Relaxed structures: P-62m TaN(10-10) on Fm-3m CaSe(100)

6 cells of TaN(10-10) on 5 of CaSe(100), with [1-213] along [001]; the film is strained by +0.2% and −3.3% in the plane and +1.4% along its normal. The learned potential PET-MAD placed the film on the substrate, for up to three pairs of terminations. DFT then relaxed up to 6 Å on each side of the interface, with the rest of the substrate held and the rest of the film rigid, and the same atoms of each slab alone.

The interface (35 Ca, 54 N, 35 Se and 54 Ta atoms), relaxed in r2SCAN+rVV10:
178
Lattice="4.1864 4.1864 0 -12.5591 8.3727 0 0 0 46.08" pbc="T T F"
Se -2.093 2.092 6.885
Se 2.093 2.092 6.885
Se -6.279 6.279 6.885
Se -2.093 6.279 6.885
Se -6.279 10.465 6.885
Ca 0.001 -0.001 6.997
Ca -4.186 4.185 6.997
Ca 0.001 4.185 6.997
Ca -8.372 8.372 6.997
Ca -4.186 8.372 6.997
Ca -2.093 2.093 9.85
Ca 2.094 2.093 9.85
Se -4.188 4.186 9.891
Se -0.002 4.186 9.891
Se 4.185 4.186 9.891
Ca -6.279 6.279 9.85
Ca -2.093 6.279 9.85
Se -8.374 8.372 9.891
Se -4.188 8.372 9.891
Ca -6.279 10.466 9.85
Ca 0 0 12.829
Se -2.093 2.093 12.829
Se 2.093 2.093 12.829
Ca -4.186 4.186 12.829
Ca 0 4.186 12.829
Se -6.279 6.279 12.829
Se -2.093 6.279 12.829
Ca -8.373 8.373 12.829
Ca -4.186 8.373 12.829
Se -6.279 10.466 12.829
Se 0 0 15.789
Ca -2.093 2.093 15.789
Ca 2.093 2.093 15.789
Se -4.186 4.186 15.789
Se 0 4.186 15.789
Ca -6.279 6.279 15.789
Ca -2.093 6.279 15.789
Se -8.373 8.373 15.789
Se -4.186 8.373 15.789
Ca -6.279 10.466 15.789
Ca 0 0 18.75
Se -2.093 2.093 18.75
Se 2.093 2.093 18.75
Ca -4.186 4.186 18.75
Ca 0 4.186 18.75
Se -6.279 6.279 18.75
Se -2.093 6.279 18.75
Ca -8.373 8.373 18.75
Ca -4.186 8.373 18.75
Se -6.279 10.466 18.75
Se -8.391 8.401 21.528
Ca -6.256 10.434 21.561
Se 0.102 0.169 21.71
Ca -2.03 2.182 21.741
Ca 2.2 2.272 21.65
Ca -6.335 6.175 21.714
Se -4.257 8.268 21.694
Ca -2.148 6.278 21.782
Se -4.216 4.156 21.887
Se 0.083 4.281 21.872
Ca -8.427 8.2 24.256
Se -6.389 10.564 24.284
Se -1.772 2.382 24.679
Se -6.805 5.867 24.739
Ca -12 8.762 24.679
Ca -4.301 4.002 25.047
Se -2.633 6.448 25.051
Se -9.752 10.711 25.092
Ca 0.605 4.323 25.348
Ca -5.143 8.331 25.316
Ta -7.553 6.649 27.223
Ta -1.38 2.381 27.263
N 0.478 2.944 27.324
N -4.975 4.384 27.298
Ta -2.032 5.263 27.336
N -0.138 5.737 27.273
Ta -2.661 8.001 27.297
N -11.436 8.514 27.29
Ta -8.325 9.403 27.263
Ta 3.46 3.729 27.357
N -5.694 7.184 27.357
N -6.466 9.902 27.353
Ta 1.348 1.674 28.739
Ta -4.178 3.102 28.722
Ta 0.659 4.48 28.745
Ta -4.875 5.908 28.743
Ta -10.495 7.275 28.708
Ta -5.569 8.704 28.759
N -2.344 2.126 29.034
N -8.589 6.342 28.989
N -3.688 7.743 29.029
N -9.325 9.097 29.012
N 2.508 3.507 29.089
N -3.021 4.932 29.058
N 0.086 2.81 30.047
N -5.461 4.224 30.032
N -0.595 5.622 30.037
N -6.161 7.024 30.044
N -11.777 8.39 30.037
N -6.878 9.81 30.043
Ta -1.06 1.004 30.304
Ta -1.744 3.8 30.305
Ta -7.301 5.215 30.292
Ta -2.424 6.605 30.301
Ta -8.02 7.989 30.279
Ta -8.731 10.767 30.304
N -1.912 2.263 31.818
Ta 1.035 3.093 31.815
N 2.971 3.655 31.82
Ta -4.535 4.496 31.814
N -2.602 5.062 31.815
Ta 0.341 5.891 31.815
N -8.186 6.457 31.806
Ta -5.232 7.291 31.817
N -3.295 7.856 31.808
Ta -10.829 8.674 31.808
N -8.891 9.236 31.81
Ta -5.937 10.079 31.813
Ta -1.052 1.011 33.319
Ta -1.75 3.802 33.319
Ta -7.332 5.197 33.319
Ta -2.447 6.593 33.319
Ta -8.029 7.988 33.319
Ta -8.727 10.779 33.319
N 0.102 2.825 33.6
N -5.48 4.22 33.6
N -0.596 5.615 33.6
N -6.178 7.011 33.6
N -11.76 8.406 33.6
N -6.876 9.802 33.6
N -2.341 2.126 34.57
N 2.543 3.521 34.57
N -3.038 4.916 34.57
N -8.62 6.312 34.57
N -3.736 7.707 34.57
N -9.318 9.103 34.57
Ta 1.394 1.704 34.858
Ta -4.188 3.099 34.858
Ta 0.697 4.495 34.858
Ta -4.885 5.89 34.858
Ta -10.467 7.285 34.858
Ta -5.583 8.681 34.858
Ta -1.403 2.398 36.349
Ta 3.481 3.794 36.349
Ta -2.101 5.189 36.349
Ta -7.683 6.585 36.349
Ta -2.799 7.98 36.349
Ta -8.381 9.376 36.349
N 0.541 2.957 36.389
N -5.041 4.353 36.389
N -0.157 5.748 36.389
N -5.739 7.144 36.389
N -11.321 8.539 36.389
N -6.437 9.935 36.389
Ta 1.458 1.722 37.894
Ta -4.123 3.117 37.894
Ta 0.761 4.513 37.894
Ta -4.821 5.908 37.894
Ta -10.403 7.304 37.894
Ta -5.519 8.699 37.894
N -2.269 2.158 38.233
N 2.615 3.553 38.233
N -2.967 4.948 38.233
N -8.549 6.344 38.233
N -3.665 7.739 38.233
N -9.246 9.135 38.233
Ta -0.82 1.075 39.211
N 0.238 2.846 39.215
Ta -1.518 3.866 39.211
N -5.344 4.241 39.215
Ta -7.1 5.262 39.211
N -0.46 5.637 39.215
Ta -2.215 6.657 39.211
N -6.042 7.032 39.215
Ta -7.797 8.053 39.211
N -11.624 8.428 39.215
N -6.74 9.823 39.215
Ta -8.495 10.844 39.211

The strained slab of P-62m TaN(10-10) alone (54 N and 54 Ta atoms), relaxed in r2SCAN+rVV10:
108
Lattice="4.1864 4.1864 0 -12.5591 8.3727 0 0 0 25.6" pbc="T T F"
Ta -1.324 2.458 6.85
N 0.51 2.996 6.939
Ta 3.561 3.854 6.85
N -5.071 4.391 6.939
Ta -2.021 5.249 6.85
N -0.187 5.787 6.939
Ta -7.603 6.644 6.85
N -5.769 7.182 6.939
Ta -2.719 8.04 6.85
N -11.351 8.578 6.939
Ta -8.301 9.435 6.85
N -6.467 9.973 6.939
Ta 1.394 1.747 8.323
Ta -4.188 3.143 8.323
Ta 0.696 4.538 8.323
Ta -4.886 5.934 8.323
Ta -10.467 7.329 8.323
Ta -5.583 8.724 8.323
N -2.283 2.193 8.592
N 2.601 3.588 8.592
N -2.981 4.984 8.592
N -8.562 6.379 8.592
N -3.678 7.775 8.592
N -9.26 9.17 8.592
N 0.135 2.874 9.644
N -5.447 4.269 9.644
N -0.563 5.665 9.644
N -6.145 7.06 9.644
N -11.727 8.456 9.644
N -6.843 9.851 9.644
Ta -1.013 1.061 9.889
Ta -1.711 3.852 9.889
Ta -7.293 5.247 9.889
Ta -2.409 6.643 9.889
Ta -7.991 8.038 9.889
Ta -8.688 10.829 9.889
N -1.882 2.314 11.401
Ta 1.067 3.147 11.411
N 3.002 3.709 11.401
Ta -4.515 4.543 11.411
N -2.579 5.105 11.401
Ta 0.369 5.938 11.411
N -8.161 6.5 11.401
Ta -5.213 7.333 11.411
N -3.277 7.896 11.401
Ta -10.794 8.729 11.411
N -8.859 9.291 11.401
Ta -5.91 10.124 11.411
Ta -1.028 1.059 12.912
Ta -1.726 3.85 12.912
Ta -7.307 5.245 12.912
Ta -2.423 6.641 12.912
Ta -8.005 8.036 12.912
Ta -8.703 10.827 12.912
N 0.126 2.872 13.192
N -5.456 4.268 13.192
N -0.572 5.663 13.192
N -6.154 7.059 13.192
N -11.736 8.454 13.192
N -6.851 9.85 13.192
N -2.316 2.173 14.162
N 2.567 3.569 14.162
N -3.014 4.964 14.162
N -8.596 6.36 14.162
N -3.712 7.755 14.162
N -9.294 9.151 14.162
Ta 1.418 1.751 14.451
Ta -4.163 3.147 14.451
Ta 0.721 4.542 14.451
Ta -4.861 5.938 14.451
Ta -10.443 7.333 14.451
Ta -5.559 8.729 14.451
Ta -1.379 2.446 15.941
Ta 3.505 3.842 15.941
Ta -2.077 5.237 15.941
Ta -7.659 6.633 15.941
Ta -2.775 8.028 15.941
Ta -8.356 9.423 15.941
N 0.565 3.005 15.981
N -5.017 4.401 15.981
N -0.133 5.796 15.981
N -5.715 7.192 15.981
N -11.297 8.587 15.981
N -6.412 9.983 15.981
Ta 1.482 1.77 17.487
Ta -4.099 3.165 17.487
Ta 0.785 4.561 17.487
Ta -4.797 5.956 17.487
Ta -10.379 7.352 17.487
Ta -5.495 8.747 17.487
N -2.245 2.205 17.825
N 2.639 3.601 17.825
N -2.943 4.996 17.825
N -8.525 6.392 17.825
N -3.641 7.787 17.825
N -9.222 9.183 17.825
Ta -0.796 1.123 18.803
N 0.262 2.894 18.807
Ta -1.494 3.914 18.803
N -5.32 4.289 18.807
Ta -7.076 5.31 18.803
N -0.436 5.685 18.807
Ta -2.191 6.705 18.803
N -6.018 7.08 18.807
Ta -7.773 8.101 18.803
N -11.6 8.476 18.807
N -6.716 9.871 18.807
Ta -8.471 10.892 18.803

The interface (35 Ca, 54 N, 35 Se and 54 Ta atoms), relaxed in r2SCAN+rVV10:
178
Lattice="4.1864 4.1864 0 -12.5591 8.3727 0 0 0 46.08" pbc="T T F"
Se -2.093 2.092 6.845
Se 2.093 2.092 6.845
Se -6.279 6.279 6.845
Se -2.093 6.279 6.845
Se -6.279 10.465 6.845
Ca 0.001 -0.001 6.957
Ca -4.186 4.185 6.957
Ca 0.001 4.185 6.957
Ca -8.372 8.372 6.957
Ca -4.186 8.372 6.957
Ca -2.093 2.093 9.81
Ca 2.094 2.093 9.81
Ca -6.279 6.279 9.81
Ca -2.093 6.279 9.81
Ca -6.279 10.466 9.81
Se -4.188 4.186 9.851
Se -0.002 4.186 9.851
Se 4.185 4.186 9.851
Se -8.374 8.372 9.851
Se -4.188 8.372 9.851
Ca 0 0 12.789
Se -2.093 2.093 12.789
Se 2.093 2.093 12.789
Ca -4.186 4.186 12.789
Ca 0 4.186 12.789
Se -6.279 6.279 12.789
Se -2.093 6.279 12.789
Ca -8.373 8.373 12.789
Ca -4.186 8.373 12.789
Se -6.279 10.466 12.789
Se 0 0 15.749
Ca -2.093 2.093 15.749
Ca 2.093 2.093 15.749
Se -4.186 4.186 15.749
Se 0 4.186 15.749
Ca -6.279 6.279 15.749
Ca -2.093 6.279 15.749
Se -8.373 8.373 15.749
Se -4.186 8.373 15.749
Ca -6.279 10.466 15.749
Ca 0 0 18.709
Se -2.093 2.093 18.709
Se 2.093 2.093 18.709
Ca -4.186 4.186 18.709
Ca 0 4.186 18.709
Se -6.279 6.279 18.709
Se -2.093 6.279 18.709
Ca -8.373 8.373 18.709
Ca -4.186 8.373 18.709
Se -6.279 10.466 18.709
Se -8.401 8.359 21.5
Se 0.042 0.135 21.623
Ca -6.34 6.162 21.626
Ca -6.272 10.407 21.569
Ca -2.058 2.187 21.692
Ca 2.182 2.203 21.662
Ca -2.139 6.228 21.728
Se -4.249 8.238 21.672
Se -4.218 4.114 21.798
Se 0.075 4.253 21.844
Ca -8.449 8.232 24.273
Se -6.376 10.444 24.359
Se -6.641 6.009 24.473
Ca -12.203 8.585 24.458
Se -10.059 10.566 24.73
Ca -4.706 8.174 24.834
Se -1.851 2.504 24.924
Se -2.374 6.038 24.891
Ca -4.545 4.136 25.006
Ca 0.65 4.278 25.066
Ta -1.747 4.35 27.127
Ta -7.261 5.751 27.12
Ta -8.796 11.285 27.148
Ta -1.014 1.485 27.209
Ta -2.437 7.189 27.233
N 0.095 3.372 27.273
N -5.451 4.707 27.287
N -0.582 6.105 27.298
N -6.114 7.625 27.326
N -11.817 8.868 27.347
Ta -7.906 8.543 27.369
N -6.966 10.336 27.481
N -2.393 2.644 28.285
N 2.462 4.023 28.334
N -3.09 5.451 28.296
N -8.654 6.825 28.307
N -9.439 9.605 28.295
N -3.752 8.273 28.366
Ta 1.322 2.219 28.639
Ta -4.211 3.621 28.593
Ta 0.63 5.008 28.602
Ta -4.922 6.436 28.605
Ta -10.535 7.796 28.629
Ta -5.568 9.237 28.669
Ta -1.472 2.909 30.095
N 0.463 3.474 30.129
Ta 3.413 4.296 30.119
N -5.083 4.884 30.114
Ta -2.155 5.715 30.097
N -0.213 6.266 30.123
Ta -7.725 7.109 30.133
N -5.782 7.667 30.137
Ta -2.831 8.519 30.148
N -11.396 9.05 30.142
Ta -8.445 9.9 30.107
N -6.495 10.464 30.163
Ta 1.337 2.222 31.634
Ta -4.236 3.62 31.629
Ta 0.642 5.014 31.633
Ta -4.929 6.41 31.637
Ta -10.513 7.81 31.644
Ta -5.629 9.203 31.651
N -2.391 2.648 31.904
N 2.485 4.041 31.915
N -3.084 5.438 31.903
N -8.67 6.838 31.92
N -3.788 8.23 31.924
N -9.367 9.632 31.906
N 0.052 3.343 32.888
N -5.529 4.738 32.888
N -0.645 6.134 32.888
N -6.227 7.529 32.888
N -11.809 8.925 32.888
N -6.925 10.32 32.888
Ta -1.101 1.53 33.168
Ta -1.799 4.321 33.168
Ta -7.381 5.717 33.168
Ta -2.497 7.112 33.168
Ta -8.079 8.508 33.168
Ta -8.776 11.298 33.168
N -1.968 2.78 34.691
Ta 0.991 3.619 34.673
N 2.916 4.175 34.691
Ta -4.591 5.015 34.673
N -2.666 5.571 34.691
Ta 0.293 6.41 34.673
N -8.248 6.966 34.691
Ta -5.289 7.806 34.673
N -3.364 8.361 34.691
Ta -10.871 9.201 34.673
N -8.945 9.757 34.691
Ta -5.986 10.596 34.673
Ta -1.077 1.534 36.199
Ta -1.774 4.325 36.199
Ta -7.356 5.72 36.199
Ta -2.472 7.116 36.199
Ta -8.054 8.511 36.199
Ta -8.752 11.302 36.199
N 0.083 3.355 36.446
N -5.499 4.75 36.446
N -0.615 6.146 36.446
N -6.197 7.541 36.446
N -11.778 8.936 36.446
N -6.894 10.332 36.446
N -2.336 2.66 37.53
N 2.548 4.056 37.53
N -3.034 5.451 37.53
N -8.616 6.846 37.53
N -3.732 8.242 37.53
N -9.314 9.637 37.53
Ta 1.322 2.216 37.765
Ta -4.26 3.611 37.765
Ta 0.625 5.007 37.765
Ta -4.957 6.402 37.765
Ta -10.539 7.798 37.765
Ta -5.655 9.193 37.765
N 0.373 3.45 39.142
N -5.209 4.846 39.142
N -0.324 6.241 39.142
N -5.906 7.637 39.142
N -11.488 9.032 39.142
N -6.604 10.428 39.142
Ta -1.426 2.909 39.286
Ta 3.458 4.304 39.286
Ta -2.124 5.7 39.286
Ta -7.705 7.095 39.286
Ta -2.821 8.491 39.286
Ta -8.403 9.886 39.286

The strained slab of P-62m TaN(10-10) alone (54 N and 54 Ta atoms), relaxed in r2SCAN+rVV10:
108
Lattice="4.1864 4.1864 0 -12.5591 8.3727 0 0 0 25.6" pbc="T T F"
Ta -0.985 1.552 6.756
Ta -1.683 4.343 6.756
Ta -7.264 5.738 6.756
Ta -2.38 7.134 6.756
Ta -7.962 8.529 6.756
Ta -8.66 11.32 6.756
N 0.072 3.326 6.886
N -5.51 4.722 6.886
N -0.626 6.117 6.886
N -6.208 7.512 6.886
N -11.789 8.908 6.886
N -6.905 10.303 6.886
N -2.409 2.64 7.801
N 2.475 4.035 7.801
N -3.107 5.431 7.801
N -8.689 6.826 7.801
N -3.805 8.222 7.801
N -9.387 9.617 7.801
Ta 1.356 2.222 8.159
Ta -4.226 3.617 8.159
Ta 0.659 5.013 8.159
Ta -4.923 6.408 8.159
Ta -10.505 7.804 8.16
Ta -5.621 9.199 8.159
Ta -1.466 2.908 9.63
Ta 3.418 4.304 9.63
Ta -2.164 5.699 9.63
Ta -7.746 7.095 9.63
Ta -2.862 8.49 9.63
Ta -8.444 9.886 9.63
N 0.471 3.468 9.658
N -5.111 4.864 9.658
N -0.227 6.259 9.658
N -5.808 7.655 9.658
N -11.39 9.05 9.658
N -6.506 10.445 9.658
Ta 1.341 2.216 11.167
Ta -4.241 3.612 11.167
Ta 0.643 5.007 11.167
Ta -4.939 6.403 11.167
Ta -10.521 7.798 11.167
Ta -5.637 9.194 11.167
N -2.394 2.642 11.428
N 2.49 4.037 11.428
N -3.092 5.432 11.428
N -8.674 6.828 11.428
N -3.79 8.223 11.428
N -9.371 9.619 11.428
N 0.048 3.335 12.409
N -5.534 4.73 12.409
N -0.65 6.126 12.409
N -6.232 7.521 12.409
N -11.814 8.917 12.409
N -6.929 10.312 12.409
Ta -1.106 1.523 12.689
Ta -1.804 4.314 12.689
Ta -7.386 5.709 12.689
Ta -2.501 7.104 12.689
Ta -8.083 8.5 12.689
Ta -8.781 11.291 12.689
N -1.973 2.772 14.212
Ta 0.986 3.612 14.194
N 2.911 4.167 14.212
Ta -4.596 5.007 14.194
N -2.67 5.563 14.212
Ta 0.288 6.402 14.194
N -8.252 6.958 14.212
Ta -5.293 7.798 14.194
N -3.368 8.354 14.212
Ta -10.875 9.193 14.194
N -8.95 9.749 14.212
Ta -5.991 10.589 14.194
Ta -1.081 1.526 15.72
Ta -1.779 4.317 15.72
Ta -7.361 5.713 15.72
Ta -2.477 7.108 15.72
Ta -8.059 8.504 15.72
Ta -8.756 11.294 15.72
N 0.078 3.347 15.967
N -5.504 4.742 15.967
N -0.62 6.138 15.967
N -6.201 7.533 15.967
N -11.783 8.929 15.967
N -6.899 10.324 15.967
N -2.341 2.652 17.051
N 2.543 4.048 17.051
N -3.039 5.443 17.051
N -8.621 6.839 17.051
N -3.737 8.234 17.051
N -9.318 9.63 17.051
Ta 1.318 2.208 17.286
Ta -4.264 3.604 17.286
Ta 0.62 4.999 17.286
Ta -4.962 6.395 17.286
Ta -10.544 7.79 17.286
Ta -5.66 9.186 17.286
N 0.369 3.443 18.663
N -5.213 4.838 18.663
N -0.329 6.234 18.663
N -5.911 7.629 18.663
N -11.493 9.025 18.663
N -6.609 10.42 18.663
Ta -1.431 2.901 18.807
Ta 3.454 4.297 18.807
Ta -2.128 5.692 18.807
Ta -7.71 7.088 18.807
Ta -2.826 8.483 18.807
Ta -8.408 9.879 18.807

The interface (35 Ca, 54 N, 35 Se and 54 Ta atoms), relaxed in r2SCAN+rVV10:
178
Lattice="4.1864 4.1864 0 -12.5591 8.3727 0 0 0 46.08" pbc="T T F"
Se -2.093 2.092 6.63
Se 2.093 2.092 6.63
Se -6.279 6.279 6.63
Se -2.093 6.279 6.63
Se -6.279 10.465 6.63
Ca 0.001 -0.001 6.742
Ca -4.186 4.185 6.742
Ca 0.001 4.185 6.742
Ca -8.372 8.372 6.742
Ca -4.186 8.372 6.742
Ca -2.093 2.093 9.595
Ca 2.094 2.093 9.595
Se -4.188 4.186 9.637
Se -0.002 4.186 9.637
Se 4.185 4.186 9.637
Ca -6.279 6.279 9.595
Ca -2.093 6.279 9.595
Se -8.374 8.372 9.637
Se -4.188 8.372 9.637
Ca -6.279 10.466 9.595
Ca 0 0 12.574
Se -2.093 2.093 12.574
Se 2.093 2.093 12.574
Ca -4.186 4.186 12.574
Ca 0 4.186 12.574
Se -6.279 6.279 12.574
Se -2.093 6.279 12.574
Ca -8.373 8.373 12.574
Ca -4.186 8.373 12.574
Se -6.279 10.466 12.574
Se 0 0 15.535
Ca -2.093 2.093 15.535
Ca 2.093 2.093 15.535
Se -4.186 4.186 15.535
Se 0 4.186 15.535
Ca -6.279 6.279 15.535
Ca -2.093 6.279 15.535
Se -8.373 8.373 15.535
Se -4.186 8.373 15.535
Ca -6.279 10.466 15.535
Ca 0 0 18.495
Se -2.093 2.093 18.495
Se 2.093 2.093 18.495
Ca -4.186 4.186 18.495
Ca 0 4.186 18.495
Se -6.279 6.279 18.495
Se -2.093 6.279 18.495
Ca -8.373 8.373 18.495
Ca -4.186 8.373 18.495
Se -6.279 10.466 18.495
Se 4.125 4.179 21.295
Ca -10.452 10.378 21.31
Ca -2.002 2.171 21.372
Se -8.431 8.229 21.423
Ca -6.33 10.338 21.441
Se 0.053 4.296 21.515
Ca -6.353 6.244 21.536
Ca -2.054 6.345 21.529
Se -4.102 4.215 21.637
Se -4.213 8.287 21.598
Se 2.001 2.008 24.021
Ca -8.417 12.295 24.073
Se -6.736 10.134 24.289
Ca 0.534 4.347 24.498
Se -1.904 6.502 24.571
Ca -3.633 4.183 24.711
Se -6.869 6.2 24.884
Ca -9.067 8.192 24.876
Se -1.463 2.151 25.014
Ca -4.497 8.179 24.969
N -4.367 3.8 26.8
N 0.44 5.14 26.839
N -10.567 8.102 26.804
N 1.135 2.483 26.892
N -4.879 6.639 26.858
N -5.6 9.295 26.852
Ta -5.943 4.923 27.139
Ta -1.19 6.177 27.119
Ta -7.285 10.492 27.051
Ta 0.262 0.677 27.156
Ta -0.604 3.413 27.226
Ta -6.659 7.679 27.192
Ta 2.241 2.758 28.5
Ta -3.355 4.087 28.542
Ta 1.496 5.5 28.543
Ta -9.546 8.332 28.508
N -0.766 1.856 28.647
N -6.943 6.092 28.604
Ta -3.992 6.915 28.581
N -2.06 7.495 28.587
N -7.619 8.924 28.608
Ta -4.699 9.727 28.561
N -8.345 11.645 28.558
N -1.442 4.693 28.667
Ta 0.168 0.636 30.093
Ta -0.54 3.423 30.135
Ta -6.105 4.833 30.105
Ta -1.226 6.228 30.121
Ta -6.795 7.633 30.117
Ta -7.489 10.425 30.088
N 1.333 2.46 30.336
N -10.514 8.062 30.332
N -4.255 3.858 30.374
N 0.622 5.244 30.371
N -4.95 6.654 30.381
N -5.634 9.454 30.367
N -8.793 11.53 31.348
N -1.125 1.75 31.367
N -1.827 4.554 31.374
N -7.4 5.956 31.359
N -2.521 7.349 31.359
N -8.094 8.753 31.353
Ta -2.969 2.736 31.628
Ta 1.919 4.13 31.618
Ta -3.668 5.531 31.628
Ta -9.241 6.936 31.616
Ta -4.357 8.329 31.627
Ta -9.944 9.719 31.607
Ta -0.174 2.033 33.135
N 1.758 2.605 33.136
N -3.824 4.001 33.136
Ta -0.872 4.824 33.135
N 1.061 5.396 33.136
Ta -6.453 6.22 33.135
N -4.521 6.792 33.136
Ta -1.569 7.615 33.135
N -10.103 8.187 33.136
Ta -7.151 9.011 33.135
N -5.219 9.582 33.136
Ta -7.849 11.802 33.135
Ta -2.95 2.746 34.661
Ta 1.934 4.141 34.661
Ta -3.648 5.537 34.661
Ta -9.229 6.932 34.661
Ta -4.345 8.328 34.661
Ta -9.927 9.723 34.661
N -1.098 1.773 34.918
N -1.796 4.564 34.918
N -7.378 5.96 34.918
N -2.494 7.355 34.918
N -8.075 8.75 34.918
N -8.773 11.541 34.918
N 1.356 2.47 35.944
N -4.226 3.866 35.944
N 0.658 5.261 35.944
N -4.924 6.657 35.944
N -10.505 8.052 35.944
N -5.621 9.448 35.944
Ta 0.193 0.65 36.162
Ta -0.505 3.441 36.162
Ta -6.087 4.837 36.162
Ta -1.203 6.232 36.162
Ta -6.784 7.628 36.162
Ta -7.482 10.419 36.162
N -0.68 1.907 37.677
N -1.378 4.698 37.677
N -6.96 6.094 37.677
N -2.076 7.489 37.677
N -7.657 8.884 37.677
N -8.355 11.675 37.677
Ta 2.275 2.737 37.765
Ta -3.307 4.132 37.765
Ta 1.577 5.527 37.765
Ta -4.005 6.923 37.765
Ta -9.586 8.318 37.765
Ta -4.702 9.714 37.765
Ta 0.377 0.714 39.074
Ta -0.321 3.505 39.074
Ta -5.903 4.901 39.074
Ta -1.019 6.296 39.074
Ta -6.601 7.691 39.074
Ta -7.298 10.482 39.074
N 1.293 2.427 39.474
N -4.289 3.822 39.474
N 0.595 5.218 39.474
N -4.987 6.613 39.474
N -10.569 8.009 39.474
N -5.685 9.404 39.474

The strained slab of P-62m TaN(10-10) alone (54 N and 54 Ta atoms), relaxed in r2SCAN+rVV10:
108
Lattice="4.1864 4.1864 0 -12.5591 8.3727 0 0 0 25.92" pbc="T T F"
N 1.06 2.299 6.532
N -4.522 3.694 6.532
N 0.362 5.09 6.532
N -5.22 6.485 6.532
N -10.801 7.88 6.532
N -5.917 9.276 6.532
Ta 0.27 0.621 7.064
Ta -0.428 3.412 7.064
Ta -6.01 4.808 7.064
Ta -1.126 6.203 7.064
Ta -6.707 7.599 7.064
Ta -7.405 10.389 7.064
Ta 2.193 2.658 8.286
Ta -3.389 4.054 8.286
Ta 1.495 5.449 8.286
Ta -4.087 6.845 8.286
Ta -9.669 8.24 8.286
Ta -4.785 9.636 8.286
N -0.77 1.815 8.497
N -1.468 4.606 8.497
N -7.05 6.002 8.497
N -2.166 7.397 8.497
N -7.748 8.793 8.497
N -8.445 11.584 8.497
Ta 0.144 0.572 9.953
Ta -0.553 3.363 9.953
Ta -6.135 4.758 9.953
Ta -1.251 6.154 9.953
Ta -6.833 7.549 9.953
Ta -7.531 10.34 9.953
N 1.331 2.405 10.144
N -4.251 3.8 10.144
N 0.633 5.196 10.144
N -4.949 6.591 10.144
N -10.531 7.987 10.144
N -5.647 9.382 10.144
N -1.151 1.695 11.193
N -1.849 4.486 11.193
N -7.431 5.881 11.193
N -2.547 7.277 11.193
N -8.129 8.672 11.193
N -8.826 11.463 11.193
Ta -2.991 2.675 11.443
Ta 1.893 4.07 11.443
Ta -3.689 5.465 11.443
Ta -9.271 6.861 11.443
Ta -4.387 8.256 11.443
Ta -9.969 9.652 11.443
Ta -0.201 1.966 12.96
N 1.732 2.537 12.961
N -3.85 3.933 12.961
Ta -0.898 4.756 12.96
N 1.034 5.328 12.961
Ta -6.48 6.152 12.96
N -4.548 6.724 12.961
Ta -1.596 7.547 12.96
N -10.13 8.119 12.961
Ta -7.178 8.943 12.96
N -5.246 9.515 12.961
Ta -7.876 11.734 12.96
Ta -2.977 2.678 14.486
Ta 1.907 4.074 14.486
Ta -3.674 5.469 14.486
Ta -9.256 6.864 14.486
Ta -4.372 8.26 14.486
Ta -9.954 9.655 14.486
N -1.125 1.705 14.743
N -1.823 4.496 14.743
N -7.404 5.892 14.743
N -2.52 7.287 14.743
N -8.102 8.682 14.743
N -8.8 11.473 14.743
N 1.329 2.402 15.769
N -4.253 3.798 15.769
N 0.631 5.193 15.769
N -4.95 6.589 15.769
N -10.532 7.984 15.769
N -5.648 9.38 15.769
Ta 0.166 0.582 15.988
Ta -0.532 3.373 15.988
Ta -6.114 4.769 15.988
Ta -1.229 6.164 15.988
Ta -6.811 7.56 15.988
Ta -7.509 10.351 15.988
N -0.707 1.839 17.502
N -1.405 4.63 17.502
N -6.987 6.026 17.502
N -2.102 7.421 17.502
N -7.684 8.817 17.502
N -8.382 11.607 17.502
Ta 2.248 2.669 17.59
Ta -3.334 4.064 17.59
Ta 1.55 5.46 17.59
Ta -4.031 6.855 17.59
Ta -9.613 8.251 17.59
Ta -4.729 9.646 17.59
Ta 0.35 0.646 18.899
Ta -0.348 3.437 18.899
Ta -5.93 4.833 18.899
Ta -1.046 6.228 18.899
Ta -6.627 7.623 18.899
Ta -7.325 10.415 18.899
N 1.266 2.359 19.299
N -4.316 3.755 19.299
N 0.568 5.15 19.299
N -5.014 6.545 19.299
N -10.595 7.941 19.299
N -5.711 9.336 19.299
